Relaxed structures from a DFT study of the reaction O-Hf(NEt2)3* + H → O-Hf(NEt2)2(NEtCHMe)* + H2 (hydrogen abstraction by a radical; following O-H* + Hf(NEt2)4 → O-Hf(NEt2)3* + HNEt2; the grafted Hf is bonded to one O and one OH of the surface) on α-cristobalite SiO2(101) with 4.9 single silanols per nm²

They can include metastable forms and reference structures, such as a clean host or a free molecule. Learned potentials proposed many of the starting structures, and made any amorphous part.

A slab (C12H45HfN3O64Si32), relaxed in r2SCAN+rVV10 with the first 40 atoms held:
157
Lattice="12.8567 0 0 -2.0524 12.6918 0 0 0 27.5" pbc="T T F"
H 7.08 2.814 6
H 3.353 5.987 6
H -0.375 9.16 6
H 8.755 12.333 6
H 1.73 0.184 6.474
H 10.859 3.357 6.474
H 7.132 6.53 6.474
H 3.405 9.703 6.474
O 5.86 1.102 7.332
O 2.133 4.275 7.332
O 11.262 7.448 7.332
O 7.535 10.621 7.332
Si 6.589 2.542 7.355
Si 2.862 5.715 7.355
Si -0.866 8.888 7.355
Si 8.264 12.061 7.355
Si 2.254 0.295 7.843
O 9.267 0.518 7.773
Si 11.383 3.467 7.843
O 5.539 3.691 7.773
Si 7.656 6.64 7.843
O 1.812 6.864 7.773
Si 3.929 9.813 7.843
O 10.941 10.037 7.773
O 0 2.816 7.898
O 9.129 5.989 7.898
O 5.402 9.162 7.898
O 1.675 12.335 7.898
Si 5.232 0.017 8.345
O 2.383 1.84 8.29
Si 1.505 3.19 8.345
O 11.512 5.013 8.29
Si 10.634 6.363 8.345
O 7.785 8.186 8.29
Si 6.907 9.536 8.345
O 4.058 11.358 8.29
O 7.806 2.577 8.414
O 4.078 5.75 8.414
O 0.351 8.923 8.414
O 9.481 12.096 8.414
Si 9.106 1.72 8.851
O 10.407 2.676 8.864
Si 5.378 4.891 8.853
O 6.679 5.849 8.863
Si 1.651 8.063 8.851
O 2.952 9.021 8.863
Si 10.781 11.238 8.855
O -0.776 12.195 8.863
O 5.218 0.696 9.805
O 1.531 3.831 9.823
O 10.652 6.997 9.828
O 6.91 10.184 9.826
O 1.472 7.456 10.337
O 8.926 1.142 10.352
O 5.202 4.311 10.35
O 10.591 10.665 10.354
Si 4.543 0.446 11.248
O 0.066 2.172 11.233
O 1.726 11.714 11.201
Si 0.858 3.588 11.264
O 9.189 5.346 11.256
Si 9.985 6.757 11.272
O 5.488 8.507 11.25
Si 6.265 9.925 11.278
O 3.545 1.646 11.643
O -0.162 4.801 11.587
O 8.976 7.971 11.609
O 5.232 11.109 11.662
Si 9.408 1.356 11.885
Si 5.663 4.525 11.888
Si 1.942 7.701 11.868
Si 11.089 10.87 11.886
O 10.875 0.749 12.149
O 3.412 7.092 12.147
O -0.301 10.257 12.119
O 7.132 3.907 12.158
O 2.065 9.273 12.181
O 5.759 0.472 12.319
O 9.513 2.921 12.265
O 5.796 6.092 12.251
O -1.66 12.438 12.262
Si 12.426 1.127 12.376
O 1.996 3.608 12.407
Si 8.677 4.296 12.388
O 11.144 6.773 12.402
Si 4.961 7.464 12.382
O 7.438 9.963 12.391
Si 1.252 10.663 12.357
Si -0.378 5.92 12.74
Si 5.001 12.303 12.719
O 8.349 0.567 12.829
Si 3.326 2.766 12.809
O 4.602 3.768 12.838
O 0.884 6.928 12.823
Si 8.758 9.101 12.751
O 10.033 10.089 12.839
O -0.196 1.813 13.837
O 1.584 11.318 13.771
O 8.909 4.963 13.859
O 5.192 8.133 13.851
H 0.71 1.775 14.181
O 3.002 2.115 14.241
H 9.823 4.943 14.177
O -0.708 5.194 14.162
H 6.109 8.151 14.161
O 8.4 8.39 14.175
O 4.584 11.711 14.199
H 6.114 1.628 14.263
H -0.321 4.324 14.311
H 8.782 7.523 14.346
H 4.93 10.866 14.517
H 2.764 8.619 14.625
H 3.708 1.729 14.872
H -0.382 12.346 15.008
C 6.015 1.911 15.311
H 5.729 2.97 15.282
H 8.104 2.402 15.483
Hf 2.431 11.771 15.507
C 2.311 8.494 15.609
H 1.362 9.04 15.629
H 2.085 7.435 15.741
N 4.919 1.123 15.904
H 7.723 0.752 15.985
C 7.367 1.784 16.001
H -1.242 11.197 16.003
C -0.549 12.05 16.049
H 6.309 10.946 16.228
H -0.104 0.78 16.301
N 3.546 10.407 16.541
H 3.295 3.252 16.633
H 4.186 8.398 16.627
N 0.737 11.636 16.611
C 3.262 8.988 16.684
C 0.833 0.511 16.791
H 1.48 1.392 16.802
H 7.329 2.121 17.039
H 4.922 3.767 17.092
H 6.086 9.42 17.094
C 5.976 10.502 17.171
C 4.574 1.61 17.257
C 4.119 3.066 17.325
C 4.536 10.9 17.492
H 4.479 11.996 17.53
H 3.773 0.976 17.638
H 0.017 9.15 17.563
H 2.832 8.797 17.683
H 0.602 0.249 17.825
H 5.425 1.475 17.941
H -1.296 10.232 18.035
H 6.655 10.852 17.951
C 0.673 11.173 17.991
C -0.251 9.98 18.22
H 3.773 3.29 18.336
H 1.687 10.901 18.295
H 4.282 10.549 18.505
H 0.365 11.99 18.662
H -0.171 9.639 19.254

A slab (C12H45HfN3O64Si32), relaxed in r2SCAN+rVV10 with the first 40 atoms held:
157
Lattice="12.8567 0 0 -2.0524 12.6918 0 0 0 27.5" pbc="T T F"
H 7.08 2.814 6
H 3.353 5.987 6
H -0.375 9.16 6
H 8.755 12.333 6
H 1.73 0.184 6.474
H 10.859 3.357 6.474
H 7.132 6.53 6.474
H 3.405 9.703 6.474
O 5.86 1.102 7.332
O 2.133 4.275 7.332
O 11.262 7.448 7.332
O 7.535 10.621 7.332
Si 6.589 2.542 7.355
Si 2.862 5.715 7.355
Si -0.866 8.888 7.355
Si 8.264 12.061 7.355
Si 2.254 0.295 7.843
O 9.267 0.518 7.773
Si 11.383 3.467 7.843
O 5.539 3.691 7.773
Si 7.656 6.64 7.843
O 1.812 6.864 7.773
Si 3.929 9.813 7.843
O 10.941 10.037 7.773
O 0 2.816 7.898
O 9.129 5.989 7.898
O 5.402 9.162 7.898
O 1.675 12.335 7.898
Si 5.232 0.017 8.345
O 2.383 1.84 8.29
Si 1.505 3.19 8.345
O 11.512 5.013 8.29
Si 10.634 6.363 8.345
O 7.785 8.186 8.29
Si 6.907 9.536 8.345
O 4.058 11.358 8.29
O 7.806 2.577 8.414
O 4.078 5.75 8.414
O 0.351 8.923 8.414
O 9.481 12.096 8.414
Si 9.106 1.72 8.852
O 10.407 2.676 8.864
Si 5.379 4.892 8.852
O 6.68 5.85 8.863
Si 1.651 8.064 8.852
O 2.952 9.021 8.863
Si 10.782 11.238 8.853
O -0.776 12.196 8.863
O 5.215 0.685 9.81
O 1.525 3.821 9.829
O 10.65 7 9.826
O 6.914 10.183 9.825
O 1.47 7.466 10.341
O 10.596 10.66 10.349
O 8.926 1.143 10.353
O 5.204 4.316 10.351
O 9.195 5.338 11.25
O 5.463 8.518 11.24
O 1.713 11.725 11.238
Si 4.539 0.451 11.255
O 0.059 2.175 11.257
Si 0.854 3.588 11.274
Si 9.978 6.757 11.267
Si 6.251 9.93 11.269
O 3.55 1.666 11.631
O -0.159 4.807 11.594
O 8.955 7.961 11.601
O 5.224 11.124 11.632
Si 9.402 1.353 11.887
Si 5.667 4.541 11.887
Si 1.935 7.711 11.875
Si 11.082 10.864 11.884
O -0.308 10.251 12.131
O 10.867 0.743 12.156
O 7.132 3.921 12.163
O 5.795 6.109 12.246
O 3.403 7.095 12.153
O 2.062 9.281 12.198
O 5.752 0.483 12.329
O 9.507 2.917 12.269
O -1.667 12.431 12.259
Si 12.419 1.119 12.39
O 1.993 3.607 12.419
Si 8.681 4.298 12.388
O 11.136 6.781 12.397
Si 4.95 7.476 12.379
O 7.415 9.955 12.392
Si 1.24 10.666 12.388
Si -0.386 5.931 12.741
Si 8.739 9.093 12.742
Si 4.993 12.302 12.708
O 8.342 0.563 12.827
Si 3.336 2.779 12.801
O 4.602 3.789 12.837
O 0.874 6.939 12.827
O 10.013 10.08 12.817
O 5.181 8.152 13.845
O 1.554 11.303 13.816
O -0.21 1.784 13.861
O 8.92 4.971 13.856
H 0.695 1.748 14.201
H 6.06 1.773 14.241
O 3.034 2.116 14.236
H 9.835 4.952 14.171
O -0.727 5.21 14.164
H 6.096 8.166 14.16
O 8.389 8.386 14.169
O 4.577 11.676 14.172
H -0.316 4.357 14.337
H 8.782 7.525 14.347
H 4.918 10.821 14.471
H 2.694 8.595 14.682
H 3.735 1.729 14.842
H -0.847 10.466 14.832
H 10.582 11.447 15.183
C 6.054 1.923 15.321
H 1.762 0.139 15.382
H 8.152 2.427 15.372
H 5.76 2.974 15.461
Hf 2.47 11.741 15.53
C -1.373 11.01 15.618
H 7.825 0.717 15.675
C 2.287 8.485 15.689
H 2.051 7.431 15.839
H 1.349 9.046 15.751
N 5.029 1.054 15.922
C 7.468 1.73 15.862
H 6.384 10.797 16.056
C -0.475 12.106 16.186
H 11.18 10.289 16.376
N 3.617 10.377 16.535
H 4.2 8.353 16.627
C 3.296 8.97 16.714
N 0.814 11.651 16.705
H 3.643 3.312 16.758
H 7.521 1.919 16.936
H 2.606 1.912 17.042
H 6.148 9.293 16.958
C 6.084 10.38 17.022
H -1.01 12.661 16.972
C 4.713 1.501 17.297
C 3.506 2.426 17.381
C 4.681 10.843 17.416
H 4.673 11.94 17.436
H 5.588 2.01 17.716
H 2.905 8.806 17.733
H 6.819 10.712 17.758
H 4.54 0.638 17.947
H 0.154 9.278 17.982
C 0.824 11.338 18.124
H 3.347 2.755 18.411
H 4.475 10.517 18.449
H 1.857 11.109 18.408
H -1.122 10.41 18.45
C -0.063 10.176 18.564
H 0.535 12.234 18.701
H 0.114 9.955 19.619

A slab (C12H45HfN3O64Si32), relaxed in r2SCAN+rVV10 with the first 40 atoms held:
157
Lattice="12.8567 0 0 -2.0524 12.6918 0 0 0 27.5" pbc="T T F"
H 7.08 2.814 6
H 3.353 5.987 6
H -0.375 9.16 6
H 8.755 12.333 6
H 1.73 0.184 6.474
H 10.859 3.357 6.474
H 7.132 6.53 6.474
H 3.405 9.703 6.474
O 5.86 1.102 7.332
O 2.133 4.275 7.332
O 11.262 7.448 7.332
O 7.535 10.621 7.332
Si 6.589 2.542 7.355
Si 2.862 5.715 7.355
Si -0.866 8.888 7.355
Si 8.264 12.061 7.355
Si 2.254 0.295 7.843
O 9.267 0.518 7.773
Si 11.383 3.467 7.843
O 5.539 3.691 7.773
Si 7.656 6.64 7.843
O 1.812 6.864 7.773
Si 3.929 9.813 7.843
O 10.941 10.037 7.773
O 0 2.816 7.898
O 9.129 5.989 7.898
O 5.402 9.162 7.898
O 1.675 12.335 7.898
Si 5.232 0.017 8.345
O 2.383 1.84 8.29
Si 1.505 3.19 8.345
O 11.512 5.013 8.29
Si 10.634 6.363 8.345
O 7.785 8.186 8.29
Si 6.907 9.536 8.345
O 4.058 11.358 8.29
O 7.806 2.577 8.414
O 4.078 5.75 8.414
O 0.351 8.923 8.414
O 9.481 12.096 8.414
Si 9.106 1.72 8.852
O 10.407 2.676 8.864
Si 5.379 4.892 8.851
O 6.679 5.85 8.863
Si 1.651 8.063 8.852
O 2.952 9.021 8.863
Si 10.782 11.238 8.854
O -0.776 12.197 8.863
O 5.21 0.683 9.81
O 1.524 3.825 9.827
O 10.653 7.001 9.825
O 6.908 10.188 9.824
O 5.206 4.311 10.348
O 1.469 7.462 10.34
O 8.926 1.144 10.355
O 10.607 10.662 10.352
O 9.196 5.343 11.249
O 5.456 8.53 11.239
Si 4.541 0.462 11.258
O 0.064 2.179 11.26
Si 0.854 3.594 11.272
Si 9.98 6.761 11.266
Si 6.247 9.94 11.271
O 1.717 11.735 11.266
O 3.551 1.679 11.626
O -0.163 4.811 11.591
O 8.957 7.966 11.595
O 5.224 11.135 11.646
Si 9.405 1.357 11.888
Si 5.671 4.544 11.882
Si 1.937 7.707 11.872
Si 11.089 10.866 11.888
O 3.405 7.089 12.148
O 10.871 0.747 12.153
O 7.135 3.923 12.161
O 5.802 6.114 12.226
O 2.065 9.278 12.192
O -0.302 10.258 12.15
O 5.761 0.51 12.322
O 9.512 2.922 12.267
O -1.664 12.435 12.264
Si 12.422 1.123 12.391
O 1.996 3.623 12.414
Si 8.684 4.301 12.387
O 11.137 6.787 12.397
Si 4.951 7.477 12.372
O 7.416 9.959 12.389
Si 1.251 10.663 12.406
Si -0.387 5.933 12.74
Si 8.74 9.096 12.737
Si 4.991 12.319 12.717
O 8.348 0.57 12.834
Si 3.337 2.792 12.796
O 4.606 3.799 12.837
O 0.876 6.939 12.827
O 10.014 10.082 12.816
O 5.188 8.139 13.842
O 1.581 11.269 13.843
O -0.209 1.788 13.863
O 8.922 4.975 13.854
H 6.108 8.162 14.142
H 0.695 1.749 14.208
O 3.028 2.128 14.228
H 9.836 4.954 14.171
O -0.728 5.212 14.162
O 8.39 8.382 14.161
O 4.554 11.714 14.181
H 6.042 1.755 14.263
H -0.314 4.361 14.336
H 8.777 7.517 14.33
H 4.923 10.889 14.52
H 2.6 8.752 14.676
H 3.72 1.737 14.841
H -0.996 10.365 14.981
H -0.149 12.685 15.017
H 10.522 11.516 15.11
C 6.024 1.925 15.34
H 8.12 2.43 15.408
H 5.731 2.979 15.457
C -1.462 11.111 15.627
Hf 2.422 11.752 15.586
H 7.789 0.725 15.733
C 2.369 8.51 15.715
H 2.25 7.427 15.779
N 4.987 1.071 15.945
C 7.43 1.741 15.901
H 1.409 8.969 15.975
C -0.468 12.218 15.956
H 6.373 11.056 16.072
H 4.408 8.479 16.342
H 1.083 0.319 16.534
H 11.04 10.605 16.527
C 3.481 8.99 16.629
N 3.641 10.435 16.569
H 3.724 3.434 16.685
N 0.713 11.751 16.693
H 6.265 9.51 16.928
H 7.472 1.947 16.973
H 2.58 2.119 16.96
C 6.117 10.586 17.025
C 4.642 1.561 17.297
C 3.504 2.573 17.32
C 4.69 10.927 17.456
H 4.602 12.017 17.536
H 3.272 8.688 17.669
H 5.533 2.006 17.754
H 6.832 10.952 17.765
H 4.37 0.72 17.941
C 0.389 11.571 18.098
H -0.561 11.028 18.195
H 3.337 2.935 18.337
H 1.603 9.832 18.511
H 4.525 10.529 18.47
H 0.208 12.561 18.556
C 1.442 10.836 18.903
H 2.401 11.356 18.892
H 1.118 10.752 19.942

A slab (C12H45HfN3O64Si32), relaxed in r2SCAN+rVV10 with the first 40 atoms held:
157
Lattice="12.8567 0 0 -2.0524 12.6918 0 0 0 27.5" pbc="T T F"
H 7.08 2.814 6
H 3.353 5.987 6
H -0.375 9.16 6
H 8.755 12.333 6
H 1.73 0.184 6.474
H 10.859 3.357 6.474
H 7.132 6.53 6.474
H 3.405 9.703 6.474
O 5.86 1.102 7.332
O 2.133 4.275 7.332
O 11.262 7.448 7.332
O 7.535 10.621 7.332
Si 6.589 2.542 7.355
Si 2.862 5.715 7.355
Si -0.866 8.888 7.355
Si 8.264 12.061 7.355
Si 2.254 0.294 7.843
O 9.266 0.518 7.774
Si 11.383 3.467 7.843
O 5.539 3.691 7.774
Si 7.656 6.64 7.843
O 1.812 6.864 7.774
Si 3.929 9.813 7.843
O 10.942 10.037 7.774
O 0 2.816 7.898
O 9.129 5.989 7.898
O 5.402 9.162 7.898
O 1.675 12.335 7.898
Si 5.232 0.017 8.345
O 2.383 1.84 8.29
Si 1.505 3.19 8.345
O 11.512 5.013 8.29
Si 10.634 6.363 8.345
O 7.785 8.186 8.29
Si 6.907 9.536 8.345
O 4.058 11.358 8.29
O 7.806 2.577 8.414
O 4.078 5.75 8.414
O 0.351 8.923 8.414
O 9.48 12.096 8.414
Si 9.107 1.72 8.853
O 10.407 2.677 8.865
Si 5.378 4.892 8.852
O 6.68 5.849 8.863
Si 1.651 8.063 8.851
O 2.952 9.021 8.863
Si 10.782 11.238 8.854
O -0.777 12.197 8.863
O 5.213 0.689 9.809
O 1.522 3.827 9.826
O 10.652 7.001 9.826
O 6.91 10.186 9.825
O 1.472 7.453 10.335
O 8.935 1.145 10.357
O 5.201 4.316 10.351
O 10.599 10.66 10.351
O 5.462 8.525 11.243
O 1.702 11.737 11.234
Si 4.535 0.459 11.254
O 0.06 2.184 11.262
Si 0.851 3.599 11.27
O 9.186 5.35 11.25
Si 9.977 6.764 11.266
Si 6.252 9.936 11.272
O 3.55 1.676 11.635
O -0.167 4.816 11.587
O 8.959 7.973 11.595
O 5.228 11.13 11.648
Si 9.407 1.365 11.892
Si 5.663 4.543 11.887
Si 1.936 7.709 11.866
Si 11.084 10.868 11.885
O -0.309 10.255 12.143
O 10.871 0.759 12.177
O 7.128 3.922 12.162
O 5.796 6.112 12.239
O 3.403 7.096 12.158
O 2.062 9.283 12.168
O 5.75 0.485 12.326
O 9.508 2.93 12.267
O -1.667 12.437 12.255
Si 12.427 1.128 12.396
O 1.993 3.631 12.41
Si 8.675 4.307 12.387
O 11.13 6.785 12.402
Si 4.951 7.479 12.379
O 7.418 9.962 12.393
Si 1.245 10.666 12.38
Si -0.388 5.937 12.738
Si 8.742 9.099 12.741
Si 4.995 12.315 12.716
O 8.341 0.581 12.832
Si 3.327 2.792 12.802
O 4.599 3.796 12.841
O 0.871 6.947 12.822
O 10.015 10.089 12.824
O 5.187 8.15 13.846
O 1.584 11.285 13.807
O -0.181 1.783 13.868
O 8.909 4.979 13.856
H 0.737 1.775 14.181
O 3.006 2.138 14.235
H 9.821 4.952 14.178
O -0.718 5.216 14.163
H 6.105 8.172 14.151
O 8.391 8.385 14.164
O 4.591 11.703 14.192
H 6.107 1.617 14.286
H -0.296 4.368 14.338
H 8.774 7.517 14.331
H 4.931 10.845 14.481
H 2.607 8.664 14.621
H 3.711 1.687 14.813
H -1.029 10.358 15.033
H 10.565 11.584 15.22
H -0.108 12.685 15.216
C 5.981 1.88 15.336
H 5.661 2.932 15.327
H 8.066 2.39 15.482
Hf 2.468 11.699 15.545
C 2.288 8.461 15.645
H 2.103 7.389 15.724
C -1.452 11.096 15.719
H 1.34 8.978 15.822
N 4.884 1.068 15.895
C 7.335 1.79 16.031
H 6.412 10.75 15.989
H 7.699 0.76 16.055
C -0.397 12.124 16.112
H 4.268 8.315 16.421
N 3.64 10.328 16.515
C 3.363 8.902 16.621
H 11.012 10.565 16.588
N 0.814 11.546 16.694
H 1.213 0.173 16.794
H 6.184 9.222 16.849
C 6.124 10.306 16.946
H 3.246 1.486 17.14
C 4.324 1.67 17.123
H 7.297 2.171 17.052
H 4.454 2.759 17.066
C 4.731 10.763 17.382
H 4.726 11.857 17.435
H 3.056 8.662 17.653
H 0.033 9.878 17.732
H 6.872 10.614 17.679
C 0.602 10.801 17.927
H 1.583 10.482 18.288
C 4.913 1.157 18.433
H 4.545 10.411 18.409
H 4.749 0.081 18.532
H 5.985 1.344 18.504
H -1.145 11.807 18.761
C -0.11 11.585 19.026
H 0.399 12.53 19.225
H 4.429 1.645 19.284
H -0.125 11.002 19.949

A slab (C12H44HfN3O64Si32, net moment 1 μB), relaxed in r2SCAN+rVV10 with the first 40 atoms held:
156
Lattice="12.8567 0 0 -2.0524 12.6918 0 0 0 27.5" pbc="T T F"
H 7.08 2.814 6
H 3.353 5.987 6
H -0.375 9.16 6
H 8.755 12.333 6
H 1.73 0.184 6.474
H 10.859 3.357 6.474
H 7.132 6.53 6.474
H 3.405 9.703 6.474
O 5.86 1.102 7.332
O 2.133 4.275 7.332
O 11.262 7.448 7.332
O 7.535 10.621 7.332
Si 6.589 2.542 7.355
Si 2.862 5.715 7.355
Si -0.866 8.888 7.355
Si 8.264 12.061 7.355
Si 2.254 0.294 7.843
O 9.266 0.518 7.774
Si 11.383 3.467 7.843
O 5.539 3.691 7.774
Si 7.656 6.64 7.843
O 1.812 6.864 7.774
Si 3.929 9.813 7.843
O 10.942 10.037 7.774
O 0 2.816 7.898
O 9.129 5.989 7.898
O 5.402 9.162 7.898
O 1.675 12.335 7.898
Si 5.232 0.017 8.345
O 2.383 1.84 8.29
Si 1.505 3.19 8.345
O 11.512 5.013 8.29
Si 10.634 6.363 8.345
O 7.785 8.186 8.29
Si 6.907 9.536 8.345
O 4.058 11.358 8.29
O 7.806 2.577 8.414
O 4.078 5.75 8.414
O 0.351 8.923 8.414
O 9.48 12.096 8.414
Si 9.107 1.719 8.853
O 10.407 2.676 8.865
Si 5.379 4.893 8.853
O 6.68 5.85 8.863
Si 1.65 8.063 8.85
O 2.952 9.02 8.863
Si 10.782 11.238 8.854
O -0.777 12.197 8.863
O 5.214 0.684 9.812
O 1.522 3.824 9.828
O 10.65 7 9.826
O 6.919 10.187 9.824
O 1.463 7.455 10.333
O 10.599 10.658 10.35
O 8.931 1.143 10.356
O 5.204 4.325 10.355
O 5.468 8.514 11.223
O 1.698 11.73 11.231
Si 4.534 0.45 11.256
O 0.057 2.178 11.262
Si 0.85 3.593 11.272
O 9.194 5.341 11.252
Si 9.979 6.759 11.267
Si 6.256 9.926 11.266
O 3.554 1.67 11.639
O -0.167 4.81 11.591
O 8.956 7.963 11.6
O 5.226 11.117 11.635
Si 9.402 1.356 11.893
Si 5.664 4.548 11.892
Si 1.934 7.705 11.863
Si 11.082 10.863 11.885
O 3.404 7.091 12.133
O -0.311 10.249 12.143
O 10.867 0.75 12.173
O 7.129 3.927 12.167
O 2.062 9.277 12.171
O 5.747 0.465 12.333
O 9.502 2.92 12.274
O 5.796 6.116 12.261
O -1.668 12.432 12.255
Si 12.422 1.121 12.395
O 1.992 3.621 12.412
Si 8.678 4.303 12.391
O 11.135 6.785 12.399
Si 4.947 7.483 12.369
O 7.414 9.951 12.394
Si 1.243 10.66 12.379
Si -0.387 5.933 12.739
Si 8.741 9.092 12.744
Si 4.995 12.295 12.71
O 8.336 0.566 12.829
Si 3.33 2.788 12.804
O 4.599 3.796 12.84
O 0.876 6.938 12.822
O 10.011 10.085 12.821
O 5.16 8.188 13.823
O 1.585 11.282 13.803
O -0.19 1.776 13.868
O 8.918 4.976 13.858
H 0.724 1.763 14.188
O 3.017 2.138 14.24
H 9.832 4.953 14.175
O -0.726 5.217 14.164
H 6.06 8.166 14.177
O 8.398 8.382 14.171
O 4.607 11.65 14.181
H 6.132 1.613 14.267
H 8.778 7.513 14.337
H -0.294 4.377 14.353
H 4.916 10.754 14.382
H 2.612 8.417 14.675
H 3.73 1.696 14.815
H -1.028 10.379 15.028
H 1.964 0.01 15.197
H 10.578 11.62 15.202
C 6.013 1.881 15.317
H 5.697 2.934 15.303
H 8.099 2.392 15.453
Hf 2.48 11.714 15.529
C 2.291 8.371 15.725
C -1.445 11.126 15.706
H 1.332 8.907 15.785
N 4.919 1.074 15.885
H 6.363 10.61 15.92
H 7.736 0.762 16.026
C 7.371 1.791 16.005
H 2.096 7.325 15.959
C -0.381 12.145 16.096
N 3.605 10.287 16.541
C 3.314 8.949 16.626
H 11.01 10.606 16.578
N 0.828 11.559 16.678
H 1.237 0.201 16.776
H 6.088 9.122 16.837
C 6.089 10.211 16.9
H 7.337 2.171 17.026
C 4.381 1.673 17.126
H 4.532 2.76 17.081
H 3.3 1.51 17.15
H 3.933 8.318 17.254
C 4.733 10.734 17.364
H 4.751 11.829 17.366
H 6.873 10.509 17.599
H 0.011 9.904 17.704
C 0.603 10.81 17.906
H 1.575 10.458 18.261
C 4.972 1.131 18.423
H 4.561 10.427 18.405
H 4.782 0.058 18.51
H 6.049 1.291 18.483
H -1.117 11.854 18.751
C -0.088 11.604 19.012
H 0.444 12.535 19.217
H 4.51 1.62 19.285
H -0.116 11.016 19.931

A slab (C12H44HfN3O64Si32, net moment 1 μB), relaxed in r2SCAN+rVV10 with the first 40 atoms held:
156
Lattice="12.8567 0 0 -2.0524 12.6918 0 0 0 27.5" pbc="T T F"
H 7.08 2.814 6
H 3.353 5.987 6
H -0.375 9.16 6
H 8.755 12.333 6
H 1.73 0.184 6.474
H 10.859 3.357 6.474
H 7.132 6.53 6.474
H 3.405 9.703 6.474
O 5.86 1.102 7.332
O 2.133 4.275 7.332
O 11.262 7.448 7.332
O 7.535 10.621 7.332
Si 6.589 2.542 7.355
Si 2.862 5.715 7.355
Si -0.866 8.888 7.355
Si 8.264 12.061 7.355
Si 2.254 0.294 7.843
O 9.266 0.518 7.774
Si 11.383 3.467 7.843
O 5.539 3.691 7.774
Si 7.656 6.64 7.843
O 1.812 6.864 7.774
Si 3.929 9.813 7.843
O 10.942 10.037 7.774
O 0 2.816 7.898
O 9.129 5.989 7.898
O 5.402 9.162 7.898
O 1.675 12.335 7.898
Si 5.232 0.017 8.345
O 2.383 1.84 8.29
Si 1.505 3.19 8.345
O 11.512 5.013 8.29
Si 10.634 6.363 8.345
O 7.785 8.186 8.29
Si 6.907 9.536 8.345
O 4.058 11.358 8.29
O 7.806 2.577 8.414
O 4.078 5.75 8.414
O 0.351 8.923 8.414
O 9.48 12.096 8.414
Si 9.107 1.719 8.853
O 10.407 2.676 8.865
Si 5.379 4.893 8.853
O 6.68 5.85 8.863
Si 1.651 8.063 8.85
O 2.952 9.021 8.863
Si 10.782 11.238 8.853
O -0.777 12.197 8.863
O 5.215 0.684 9.812
O 1.521 3.826 9.827
O 10.65 7.001 9.826
O 6.918 10.188 9.824
O 1.464 7.455 10.334
O 10.599 10.657 10.349
O 8.933 1.142 10.356
O 5.205 4.323 10.354
O 5.463 8.52 11.225
O 1.695 11.736 11.236
Si 4.533 0.455 11.256
O 0.053 2.185 11.263
Si 0.848 3.598 11.27
O 9.189 5.348 11.254
Si 9.976 6.764 11.267
Si 6.253 9.931 11.266
O 3.553 1.677 11.634
O -0.167 4.817 11.588
O 8.957 7.971 11.597
O 5.225 11.125 11.633
Si 9.402 1.36 11.892
Si 5.663 4.549 11.891
Si 1.934 7.709 11.863
Si 11.081 10.867 11.884
O 3.403 7.095 12.139
O -0.312 10.253 12.146
O 10.867 0.753 12.176
O 7.128 3.929 12.171
O 2.061 9.282 12.167
O -1.668 12.437 12.249
O 5.745 0.471 12.334
O 9.503 2.925 12.267
O 5.795 6.118 12.252
Si 12.422 1.125 12.396
O 1.99 3.627 12.41
Si 8.677 4.305 12.392
O 11.132 6.79 12.399
Si 4.947 7.485 12.369
O 7.412 9.956 12.393
Si 1.241 10.664 12.382
Si -0.389 5.939 12.738
Si 8.739 9.098 12.743
Si 4.993 12.302 12.71
O 8.335 0.572 12.829
Si 3.327 2.793 12.801
O 4.597 3.8 12.84
O 0.874 6.944 12.823
O 10.009 10.091 12.821
O 5.169 8.184 13.825
O 1.586 11.28 13.808
O -0.186 1.778 13.869
O 8.92 4.974 13.86
H 0.73 1.768 14.184
O 3.01 2.138 14.235
H 9.835 4.952 14.174
O -0.728 5.22 14.162
H 6.071 8.164 14.172
O 8.395 8.387 14.169
O 4.604 11.658 14.18
H 6.125 1.613 14.28
H 8.787 7.524 14.342
H -0.291 4.383 14.352
H 4.938 10.777 14.399
H 2.597 8.576 14.649
H 3.72 1.693 14.81
H -1.021 10.365 15.025
H 1.961 -0.001 15.215
H 10.581 11.6 15.207
C 5.999 1.882 15.329
H 5.683 2.935 15.312
H 8.085 2.386 15.474
Hf 2.478 11.713 15.536
C 2.357 8.376 15.703
C -1.442 11.105 15.709
H 2.29 7.295 15.819
N 4.899 1.076 15.89
H 1.353 8.792 15.878
C 7.352 1.79 16.025
H 6.376 10.757 15.97
H 7.713 0.76 16.053
C -0.382 12.124 16.109
C 3.381 8.959 16.601
N 3.626 10.307 16.553
H 11.013 10.577 16.576
N 0.83 11.539 16.685
H 1.233 0.172 16.796
H 6.146 9.228 16.831
C 6.107 10.313 16.932
H 7.314 2.176 17.044
H 3.261 1.497 17.134
C 4.339 1.683 17.117
H 4.468 2.772 17.055
H 3.986 8.338 17.252
C 4.729 10.772 17.399
H 4.706 11.866 17.434
H 6.873 10.615 17.649
H 0.016 9.871 17.693
C 0.607 10.775 17.906
H 1.58 10.421 18.255
C 4.928 1.174 18.429
H 4.559 10.427 18.429
H 4.76 0.099 18.531
H 6 1.359 18.499
H -1.113 11.81 18.762
C -0.084 11.554 19.021
H 0.448 12.481 19.24
H 4.445 1.666 19.277
H -0.116 10.953 19.932
